Relaxed surfaces of Dy9S8F11 (C2/m)

Miller indices refer to the conventional cell with roughly a = 5.3 Å, b = 60.4 Å, c = 5.3 Å, beta = 90.0°. A slab's termination, or an adsorbate's site, needn't be the most stable one. Unless it was free, the lattice is the bulk crystal's, which may come from another functional.

A (010) slab (18 Dy, 22 F and 16 S atoms), relaxed in r2SCAN+rVV10 with the first 34 atoms held:
56
Lattice="5.2988 0 0 -0.0015 5.2988 0 0 0 43.5503" pbc="T T F"
F 2.649 2.649 12.973
F 2.649 0 13.126
F -0.001 2.649 13.126
F 0 0 13.409
Dy 3.97 1.328 14.695
Dy 1.327 3.97 14.695
S 1.346 1.347 15.568
S 3.951 3.952 15.568
S 3.982 1.316 17.538
S 1.315 3.983 17.538
Dy 1.328 1.328 18.41
Dy 3.97 3.971 18.41
F 0 0 19.943
F 2.649 0 19.94
F -0.001 2.649 19.94
F 2.649 2.649 19.936
Dy 3.975 1.324 21.468
Dy 1.322 3.975 21.468
S 1.325 1.325 22.34
S 3.972 3.973 22.34
S 3.974 1.324 24.308
S 1.323 3.974 24.308
Dy 1.324 1.325 25.18
Dy 3.973 3.974 25.18
F 0 0 26.709
F 2.649 0 26.709
F -0.001 2.649 26.709
F 2.649 2.649 26.709
Dy 3.974 1.325 28.238
Dy 1.324 3.974 28.238
S 1.324 1.325 29.11
S 3.973 3.974 29.11
S 3.973 1.324 31.078
S 1.324 3.975 31.078
S 1.357 1.357 7.589
S 3.94 3.942 7.589
Dy 3.963 1.335 8.561
Dy 1.334 3.963 8.561
F 0 0 9.824
F 2.649 0 10.121
F -0.001 2.649 10.121
F 2.649 2.649 10.274
F 4.271 1.028 11.616
Dy 1.23 1.231 11.618
Dy 4.067 4.068 11.618
F 1.026 4.271 11.616
Dy 1.325 1.324 31.952
Dy 3.973 3.974 31.952
F 0 0 33.476
F 2.649 0 33.476
F -0.001 2.649 33.476
F 2.649 2.649 33.476
Dy 3.974 1.325 34.999
Dy 1.323 3.973 34.999
S 1.325 1.324 35.97
S 3.972 3.975 35.97

A (11-1) slab (54 Dy, 66 F and 48 S atoms), relaxed in r2SCAN+rVV10 with the first 60 atoms held:
168
Lattice="7.4925 0 0 1.8731 30.2384 0 0 0 26.3736" pbc="T T F"
F 3.746 28.386 11.223
F 7.493 28.386 11.223
F 1.873 1.156 11.41
F 5.619 1.156 11.41
Dy 3.746 2.722 11.513
Dy 7.493 2.722 11.502
S 3.746 5.56 11.671
S 7.493 5.559 11.696
F 1.873 29.864 11.735
F 1.873 7.956 11.832
F 5.619 7.956 11.832
Dy 3.746 9.482 11.925
Dy 7.493 9.482 11.929
S 3.746 12.317 12.103
S 7.493 12.317 12.103
F 1.873 14.713 12.252
F 5.619 14.713 12.252
Dy 3.746 16.239 12.346
Dy 7.492 16.239 12.347
S 3.747 19.073 12.522
S 7.491 19.073 12.522
F 1.873 21.466 12.671
F 5.619 21.473 12.671
Dy 3.751 22.996 12.766
Dy 7.488 22.996 12.766
S 3.777 25.833 12.942
S 7.461 25.833 12.942
F 1.873 27.987 13.076
F 5.619 28.422 13.103
Dy 3.614 29.774 13.187
Dy 7.625 29.774 13.187
F 3.746 0.887 13.271
F 7.493 1.322 13.298
S 1.904 3.477 13.431
S 5.588 3.477 13.431
Dy 1.878 6.314 13.608
Dy 5.615 6.314 13.608
F 3.746 7.837 13.702
F 7.493 7.843 13.703
S 1.874 10.237 13.851
S 5.618 10.237 13.851
Dy 1.873 13.071 14.027
Dy 5.619 13.071 14.027
F 3.746 14.597 14.122
F 7.493 14.597 14.122
S 1.873 16.993 14.27
S 5.619 16.993 14.271
Dy 1.873 19.828 14.445
Dy 5.619 19.827 14.448
F 3.746 21.353 14.541
F 7.493 21.353 14.541
F 1.873 29.684 14.638
S 5.619 23.75 14.702
S 1.873 23.751 14.678
Dy 1.873 26.587 14.871
Dy 5.619 26.588 14.861
F 3.746 28.154 14.963
F 7.493 28.154 14.963
F 1.873 0.924 15.15
F 5.619 0.924 15.15
F 1.852 3.301 6.589
F 5.64 3.301 6.589
F 1.888 9.709 7.211
F 5.604 9.707 7.211
Dy 7.493 3.8 7.624
F 1.868 16.444 7.635
F 5.624 16.442 7.636
Dy 3.746 2.948 7.704
F 2.354 0.947 7.778
F 5.138 0.948 7.777
S 7.492 6.32 7.847
S 3.747 5.78 7.953
F 1.874 23.079 8.084
F 5.618 23.108 8.065
Dy 3.746 10.294 8.209
Dy 7.492 10.077 8.267
S 7.492 12.707 8.311
S 3.746 12.873 8.275
Dy 3.746 16.911 8.666
Dy 7.493 16.968 8.653
S 3.747 19.518 8.715
S 7.492 19.563 8.706
Dy 3.747 23.608 9.088
Dy 7.492 23.597 9.091
S 3.734 26.213 9.086
S 7.505 26.205 9.088
F 1.872 28.907 9.168
F 7.493 1.162 9.536
F 5.62 28.885 9.514
Dy 3.712 30.094 9.502
Dy 7.527 30.096 9.502
S 1.847 3.605 9.665
S 5.646 3.604 9.665
Dy 1.931 6.49 9.799
Dy 5.562 6.49 9.799
F 3.746 8.107 9.847
F 3.746 1.098 9.906
F 7.492 8.242 9.913
S 1.9 10.496 10.172
S 5.592 10.496 10.172
Dy 1.862 13.278 10.227
Dy 5.63 13.278 10.227
F 7.492 14.918 10.262
F 3.746 14.953 10.29
S 1.866 17.248 10.591
S 5.626 17.248 10.591
Dy 1.876 20.022 10.653
Dy 5.617 20.02 10.652
F 3.74 21.681 10.681
F 7.498 21.688 10.691
Dy 5.62 26.762 10.938
S 1.875 23.994 11.02
S 5.618 23.984 11.003
Dy 1.873 26.753 11.021
Dy 3.746 2.548 15.436
Dy 7.493 2.557 15.353
S 3.748 5.326 15.371
S 7.491 5.316 15.354
F 1.867 7.621 15.682
F 5.625 7.629 15.692
Dy 3.749 9.29 15.722
Dy 7.49 9.288 15.721
S 3.739 12.062 15.783
S 7.5 12.062 15.783
F 1.873 14.392 16.111
F 5.619 14.357 16.084
Dy 3.735 16.032 16.147
Dy 7.504 16.032 16.147
S 3.774 18.814 16.202
S 7.465 18.814 16.202
F 1.873 21.068 16.46
F 5.619 21.203 16.526
F 5.62 28.212 16.468
Dy 3.804 22.82 16.575
Dy 7.435 22.82 16.575
S 3.72 25.705 16.708
S 7.519 25.705 16.708
F 1.873 28.148 16.837
F 3.746 0.424 16.86
Dy 3.712 29.452 16.872
Dy 7.527 29.454 16.872
F 7.493 0.402 17.206
S 1.86 3.105 17.286
S 5.632 3.097 17.288
Dy 1.874 5.712 17.283
Dy 5.619 5.702 17.286
S 1.874 9.747 17.668
S 5.619 9.792 17.659
Dy 1.873 12.341 17.721
Dy 5.619 12.399 17.708
S 5.619 16.437 18.099
S 1.873 16.603 18.063
Dy 1.873 19.233 18.106
Dy 5.619 19.016 18.164
F 3.747 6.202 18.309
F 7.491 6.23 18.29
S 5.619 23.53 18.421
S 1.873 22.989 18.526
F 4.227 28.362 18.596
F 7.012 28.362 18.596
F 3.741 12.868 18.737
F 7.498 12.866 18.738
Dy 1.873 25.509 18.75
Dy 5.619 26.361 18.67
F 3.762 19.602 19.162
F 7.477 19.601 19.163
F 3.725 26.009 19.785
F 7.513 26.009 19.785

A (010) slab (18 Dy, 22 F and 16 S atoms), relaxed in r2SCAN+rVV10 with the first 36 atoms held:
56
Lattice="5.2988 0 0 -0.0015 5.2988 0 0 0 43.5526" pbc="T T F"
S 1.324 1.325 12.472
S 3.973 3.974 12.472
S 3.973 1.324 14.44
S 1.324 3.975 14.44
Dy 1.323 1.326 15.312
Dy 3.974 3.973 15.312
F 0 0 16.841
F 2.649 0 16.844
F -0.001 2.649 16.837
F 2.649 2.649 16.841
Dy 3.97 1.321 18.37
Dy 1.327 3.977 18.37
S 1.316 1.333 19.242
S 3.982 3.965 19.242
S 3.952 1.303 21.212
S 1.346 3.996 21.212
Dy 1.328 1.321 22.085
Dy 3.969 3.978 22.085
F -0.001 2.649 23.371
F 0 0 23.654
F 2.649 2.649 23.654
F 2.649 0 23.807
Dy 4.067 1.418 25.161
F 1.028 1.621 25.161
F 4.27 3.678 25.161
Dy 1.23 3.88 25.161
F 2.649 0 26.515
F 0 0 26.668
F 2.649 2.649 26.668
F -0.001 2.649 26.951
Dy 1.328 1.321 28.237
Dy 3.969 3.978 28.237
S 3.952 1.303 29.11
S 1.346 3.996 29.11
S 1.316 1.333 31.08
S 3.982 3.965 31.08
S 3.974 1.325 7.58
S 1.324 3.974 7.58
Dy 1.324 1.325 8.549
Dy 3.973 3.974 8.549
F 0 0 10.073
F 2.649 0 10.073
F -0.001 2.649 10.073
F 2.649 2.649 10.073
Dy 3.974 1.325 11.598
Dy 1.324 3.974 11.598
Dy 3.97 1.321 31.954
Dy 1.327 3.977 31.954
F 0 0 33.48
F 2.649 0 33.476
F -0.001 2.649 33.483
F 2.649 2.649 33.48
Dy 1.323 1.326 35.003
Dy 3.974 3.973 35.003
S 3.973 1.324 35.973
S 1.324 3.975 35.973

A (021) slab (36 Dy, 44 F and 32 S atoms), relaxed in r2SCAN+rVV10:
112
Lattice="5.2988 0 0 -2.6479 30.642 0 0 0 25.7778" pbc="T T F"
S 1.373 23.711 7.765
F 2.314 28.354 7.751
F -0.021 14.357 7.935
F 5.209 0.5 8.026
S 4.149 9.819 8.031
Dy -1.309 23.054 8.149
F 2.715 0.083 8.175
S -1.214 25.825 8.288
Dy 1.474 9.144 8.381
S 1.552 11.862 8.527
Dy 1.444 26.467 8.559
Dy -1.082 12.582 8.799
F 2.734 21.211 8.893
F -0.128 21.253 8.88
Dy -1.551 29.616 8.934
F 0.227 7.316 9.132
F 2.665 7.348 9.128
Dy 1.082 15.768 9.325
S 3.757 16.607 9.298
Dy 3.904 1.727 9.393
S 1.307 2.667 9.568
S 1.17 18.544 9.653
S 3.993 4.62 9.846
Dy -1.439 19.392 9.9
F 0.1 28.098 9.873
Dy 1.37 5.49 10.107
F 2.586 27.79 10.137
F 2.661 13.987 10.212
F -0.009 13.939 10.413
Dy 1.295 22.288 10.369
F 2.42 30.568 10.448
Dy 4.088 8.425 10.602
S -1.354 23.311 10.71
F -0.104 30.631 10.674
S 1.438 9.443 10.941
S 1.308 25.156 10.896
Dy -1.323 26.054 11.105
S 4.095 11.305 11.176
Dy 1.438 12.237 11.32
F 2.574 20.647 11.456
F -0.093 20.664 11.468
F 0.07 6.767 11.683
F 2.707 6.775 11.691
Dy 1.373 29.012 11.739
Dy 3.846 15.292 11.814
F -1.59 28.958 11.847
Dy 1.325 1.508 12.045
S 1.195 16.103 11.998
S 3.955 2.246 12.165
S -1.44 18.082 12.349
Dy 1.214 18.912 12.422
S 1.346 4.229 12.593
Dy 4.005 5.021 12.607
F 0.023 27.32 12.554
F 2.65 27.051 12.672
F 2.649 13.523 12.815
F -0.004 13.454 12.963
F 2.646 30.568 13.106
Dy -1.36 21.956 13.17
S 1.299 22.747 13.185
F -0.026 30.299 13.224
Dy 1.431 8.065 13.356
S 4.085 8.895 13.429
S -1.31 24.73 13.613
Dy 1.32 25.469 13.733
S 1.45 10.873 13.779
F 1.587 28.661 13.931
Dy 4.098 11.685 13.964
Dy -1.376 28.607 14.039
F -0.062 20.202 14.087
F 2.575 20.209 14.095
F 0.071 6.33 14.322
F 2.737 6.313 14.309
Dy 1.207 14.74 14.458
S 3.848 15.671 14.602
Dy 3.968 0.923 14.673
S 1.207 17.534 14.837
S 1.337 1.821 14.881
S 3.999 3.666 15.068
F 0.101 26.988 15.104
Dy -1.443 18.552 15.176
F 2.876 27.05 15.329
Dy 1.35 4.689 15.409
F 2.654 13.038 15.365
F -0.016 12.99 15.566
F 2.71 29.829 15.641
Dy 1.275 21.487 15.671
Dy 4.084 7.585 15.878
S -1.348 22.357 15.932
F -0.103 29.52 15.905
S 1.475 8.432 16.125
S 1.338 24.309 16.21
Dy -1.259 25.249 16.385
S 4.187 10.37 16.48
Dy 1.563 11.209 16.453
F -0.02 19.629 16.65
F 2.418 19.661 16.646
Dy 1.548 28.003 16.844
F 2.773 5.724 16.897
F -0.09 5.766 16.885
Dy 3.727 14.395 16.978
Dy 1.201 0.51 17.219
S 1.093 15.115 17.25
Dy 1.171 17.833 17.397
S 3.859 1.152 17.49
Dy 3.954 3.923 17.628
F -0.07 26.894 17.603
S 3.794 17.158 17.747
F 2.666 12.62 17.843
F 2.735 26.477 17.752
S 1.272 3.266 18.013
F -2.317 29.265 18.026

A (150) slab (54 Dy, 66 F and 48 S atoms), relaxed in r2SCAN+rVV10:
168
Lattice="5.2988 0 0 -0.0037 32.9596 0 0 0 29.8423" pbc="T T F"
S 1.291 29.933 7.837
Dy 3.928 30.65 8.02
S 3.962 22.617 8.118
F 4.362 3.697 8.217
Dy 1.312 23.351 8.309
F 5.135 32.585 8.305
S 1.312 15.315 8.384
F 2.696 32.709 8.37
S 3.932 7.977 8.641
Dy 3.963 16.048 8.572
F 0.09 25.313 8.637
F 2.53 25.312 8.639
Dy 1.287 8.687 8.842
S 3.952 28.066 8.798
F 2.743 18.013 8.903
F 5.183 18.013 8.904
Dy 4.051 1.634 8.985
F 0.875 1.825 9.042
S 1.314 20.768 9.087
F 0.076 10.68 9.154
F 2.511 10.686 9.157
Dy 1.304 27.289 9.192
S 3.958 13.458 9.34
Dy 3.964 19.992 9.461
S 1.275 6.066 9.645
F 2.508 3.378 9.684
Dy 1.306 12.666 9.715
Dy 3.901 5.216 9.882
Dy 1.285 31.859 10.02
Dy 3.96 24.551 10.32
Dy 1.315 17.252 10.581
S 3.919 30.959 10.568
F 2.678 0.872 10.727
F 4.541 2.923 10.685
F 5.235 0.604 10.828
Dy 3.945 9.93 10.827
S 1.312 23.671 10.864
F 2.617 26.438 11.01
F 5.294 26.436 11.007
S 3.965 16.37 11.127
S 1.294 29.183 11.22
Dy 1.304 2.628 11.302
F 2.655 19.136 11.28
F 5.275 19.136 11.281
S 1.292 9.077 11.388
F 0.001 11.838 11.533
F 2.619 11.833 11.535
S 3.964 21.88 11.496
Dy 3.952 28.353 11.591
S 1.315 14.577 11.755
Dy 1.316 21.06 11.866
F 2.717 4.387 11.998
F 0.045 4.595 11.979
S 3.933 7.278 11.99
Dy 3.964 13.759 12.117
Dy 1.315 6.49 12.387
Dy 3.96 32.83 12.614
Dy 1.312 25.578 12.867
S 1.329 32.073 12.897
F 5.202 1.872 13.065
F 2.673 1.952 13.073
Dy 3.967 18.281 13.127
S 3.963 24.766 13.164
Dy 1.316 10.999 13.382
S 1.318 17.468 13.429
F 2.634 27.507 13.434
F 5.29 27.502 13.437
S 3.969 10.195 13.687
F 2.643 20.212 13.706
F 5.292 20.213 13.705
S 3.972 30.215 13.692
Dy 4.073 3.799 13.822
F 1.068 3.806 13.99
F 2.642 12.921 13.97
F 5.292 12.921 13.97
S 1.317 22.945 13.967
Dy 1.319 29.44 14.037
F 0.008 5.883 14.191
S 3.969 15.648 14.229
F 2.638 5.661 14.283
Dy 3.968 22.153 14.302
S 1.332 8.404 14.519
Dy 1.32 14.859 14.559
Dy 3.96 7.608 14.788
Dy 1.333 0.91 15.054
S 3.961 0.115 15.323
Dy 3.969 26.619 15.283
Dy 1.321 19.325 15.541
F 2.655 2.858 15.559
S 1.32 25.83 15.613
F 5.285 2.635 15.651
Dy 3.97 12.038 15.805
F 4.225 4.712 15.853
S 3.972 18.533 15.875
F -0.003 28.557 15.872
F 2.647 28.557 15.872
Dy 1.22 4.72 16.02
F 2.646 21.266 16.136
F 5.296 21.265 16.137
S 1.317 11.263 16.151
S 1.32 31.284 16.156
F -0.001 13.976 16.405
F 2.655 13.971 16.409
S 3.971 24.01 16.413
Dy 3.973 30.479 16.46
S 1.326 16.713 16.679
Dy 1.322 23.197 16.715
F 0.09 6.646 16.778
F 2.62 6.567 16.77
S 3.96 9.406 16.945
Dy 3.977 15.9 16.975
Dy 1.33 8.648 17.229
Dy 3.978 2.029 17.455
Dy 1.325 27.719 17.725
F 2.575 4.132 17.844
S 1.359 1.24 17.852
F 5.248 3.924 17.863
Dy 3.973 20.418 17.976
S 3.974 26.901 18.087
Dy 1.337 13.126 18.251
S 1.325 19.598 18.346
F 2.67 29.645 18.307
F 5.288 29.64 18.31
Dy 3.988 5.891 18.541
S 3.997 32.401 18.455
S 3.995 12.295 18.623
F 0.014 22.342 18.562
F 2.634 22.342 18.562
S 1.325 25.108 18.715
F 2.672 15.04 18.833
F 5.294 15.042 18.835
F 0.058 7.914 19.015
S 3.977 17.807 18.978
Dy 1.344 31.548 19.015
F 2.615 7.647 19.115
F 0.751 5.596 19.157
S 1.37 10.519 19.274
Dy 3.974 24.226 19.262
Dy 1.329 16.927 19.523
Dy 4.004 9.619 19.822
Dy 1.392 3.303 19.96
Dy 3.983 28.812 20.128
S 4.018 2.453 20.197
F 2.785 5.141 20.159
Dy 1.325 21.486 20.381
S 1.331 28.02 20.502
Dy 3.985 14.189 20.65
F 2.778 30.792 20.685
F 5.213 30.798 20.688
F 4.418 6.694 20.801
S 3.975 20.71 20.756
Dy 1.241 6.884 20.858
F 0.106 23.465 20.939
F 2.546 23.465 20.939
S 1.337 13.412 21.045
Dy 4.002 32.791 21
S 1.361 0.542 21.201
F 2.759 16.167 21.203
F 5.199 16.165 21.205
Dy 1.327 25.43 21.271
F 2.593 8.769 21.472
F 0.154 8.893 21.537
Dy 3.977 18.127 21.533
S 3.977 26.163 21.459
F 0.931 4.822 21.625
S 1.327 18.862 21.724
Dy 1.361 10.829 21.822
S 3.998 11.545 22.005
